Relaxed structures from a DFT study of an interstitial O2 molecule in amorphous In-Ga-Zn oxide (In:Ga:Zn = 1:2:1)

They can include metastable forms and reference structures, such as a clean host or a free molecule. Learned potentials proposed many of the starting structures, and made any amorphous part.

A periodic cell (Ga36In18O101Zn18, charge -2), relaxed in HSE06:
173
Lattice="12.8322 0 0 0 12.8322 0 0 0 12.8322" pbc="T T T"
O 0.527 11.401 0.048
Ga 2.259 12.06 0.049
Zn 7.582 1.426 0.051
O 6.755 7.968 0.149
O 11.821 9.055 0.299
O 9.497 7.021 0.408
O 8.803 10.053 0.506
O 10.613 12.415 0.627
O 5.848 10.299 0.695
O 7.715 12.427 0.676
O 4.585 0.122 0.761
O 12.402 6.287 0.755
O 4.295 8.018 0.834
O 6.368 2.673 0.999
Ga 10.123 2.786 0.981
O 4.279 5.245 1.044
O 1.475 3.638 1.183
O 1.586 7.755 1.239
O 2.984 10.735 1.241
In 12.481 0.144 1.313
O 1.684 0.633 1.391
Ga 7.349 9.359 1.37
O 7.289 5.482 1.56
Ga 4.674 11.334 1.637
Ga 9.224 11.665 1.557
O 11.677 2.176 1.692
Zn 5.023 1.597 1.989
In 5.566 6.75 1.959
Ga 2.232 9.286 2.074
Ga 11.859 9.476 2.07
Ga 7.286 3.752 2.183
Zn 3.115 4.18 2.222
Zn 8.829 6.547 2.237
Ga 0.051 3.413 2.287
O 8.951 2.957 2.414
In 0.308 6.55 2.714
O 7.325 7.996 2.713
O 10.6 10.694 2.686
O 8.736 0.159 2.931
O 0.653 9.835 2.924
O 7.571 10.557 2.938
O 3.686 2.507 2.964
Zn 2.153 1.325 3.146
O 11.535 7.931 3.057
O 12.128 4.796 3.184
O 12.412 12.816 3.431
O 2.049 5.364 3.455
O 3.271 8.697 3.491
O 4.851 11.097 3.463
O 5.912 0.756 3.702
Ga 7.261 12.233 3.742
O 6.462 3.731 3.803
O 4.846 6.162 3.826
Ga 9.27 1.64 3.87
O 0.658 2.525 3.898
O 9.57 6.059 3.912
Ga 7.574 9.151 4.186
Ga 11.32 11.509 4.192
Zn 3 6.892 4.321
Ga 10.403 7.606 4.456
Ga 12.08 1.37 4.648
O 10.672 2.596 4.637
Zn 10.722 4.598 4.597
Ga 4.393 9.548 4.637
O 2.385 0.3 4.776
Ga 5.851 5.112 4.915
Zn 0.526 9.243 4.869
In 4.326 12.576 4.904
O 10.348 0.049 4.984
Ga 6.19 2.179 5.045
O 0.937 7.311 4.992
O 9.128 8.825 4.997
In 1.299 4.21 5.066
O 8.004 1.883 5.206
O 6.105 9.083 5.291
O 11.828 10.349 5.481
O 7.503 11.707 5.468
O 12.44 4.944 6.016
O 6.632 6.362 6.045
O 3.853 7.916 5.989
O 4.05 10.775 5.964
O 5.646 3.678 6.11
O 11.174 7.568 6.101
O 12.682 0.926 6.328
O 5.112 1.057 6.267
Ga 1.688 0.886 6.399
O 2.717 5.242 6.442
O 2.065 2.7 6.455
O 9.537 4.492 6.532
Zn 9.085 2.667 6.614
Ga 12.738 6.738 6.597
In 9.269 12.173 6.566
O 1.314 9.762 6.665
Ga 5.578 7.704 6.768
Zn 9.792 8.81 6.917
Zn 6.8 10.547 6.892
Zn 8.196 5.778 7.084
Ga 2.862 6.941 7.233
Ga 2.759 10.663 7.248
Zn 11.207 4.489 7.55
O 2.36 12.443 7.549
O 8.725 10.405 7.566
O 9.343 1.11 7.664
Ga 2.75 3.849 7.666
In 12.505 10.426 7.67
Ga 5.92 3.516 7.925
O 1.226 7.058 7.985
O 8.747 7.408 8.04
O 11.02 11.838 7.962
Ga 5.286 0.575 8.081
O 6.294 8.896 8.053
O 4.429 6.835 8.226
O 5.951 11.728 8.172
In 11.602 0.959 8.266
O 6.592 1.867 8.426
O 7.039 4.838 8.446
O 11.729 6.153 8.395
O 11.111 9.123 8.538
O 11.624 2.999 8.611
O 4.253 3.587 8.634
O 3.344 9.883 8.816
O 0.768 1.328 9.072
Zn 5.188 10.349 9.242
O 1.754 4.155 9.268
Ga 7.58 8.243 9.269
In 9.838 10.642 9.416
O 4.081 0.651 9.47
In 10.366 7.295 9.492
In 8.261 1.122 9.577
O 0.678 11.122 9.563
In 2.108 12.707 9.724
Ga 0.327 2.962 9.786
In 0.454 5.999 9.822
O 8.81 3.094 9.863
Ga 4.793 6.923 10.001
O 10.49 1.035 10.137
Ga 7.849 4.596 10.051
O 6.572 7.161 10.331
O 8.55 12.014 10.308
Zn 3.469 3.96 10.392
O 8.995 8.851 10.393
O 9.12 5.868 10.536
Ga 2.583 9.605 10.512
O 12.301 4.381 10.701
In 10.591 3.12 10.89
O 6.067 10.035 10.912
O 3.931 8.325 11.02
O 4.159 5.619 11.079
O 11.028 11.061 11.103
O 11.585 7.108 11.208
O 0.964 9.075 11.24
O 6.592 0.769 11.253
Ga 12.805 10.654 11.289
O 3.012 11.213 11.27
In 4.542 0.982 11.498
O 1.457 6.542 11.521
O 6.914 4.608 11.632
Ga 10.666 0.06 11.676
O 2.42 0.754 11.701
O 12.604 2.187 11.655
In 7.171 11.526 11.778
O 12.476 0.785 11.946
O 3.928 2.922 11.935
In 7.782 6.424 12.129
Ga 5.274 8.943 12.277
O 9.469 1.78 12.426
Zn 10.016 8.911 12.365
Ga 0.264 7.712 12.486
Zn 5.325 4.108 12.589
Ga 10.944 5.948 12.583
O 10.265 4.269 12.726
In 3.113 6.607 12.684
Zn 1.829 2.209 12.824
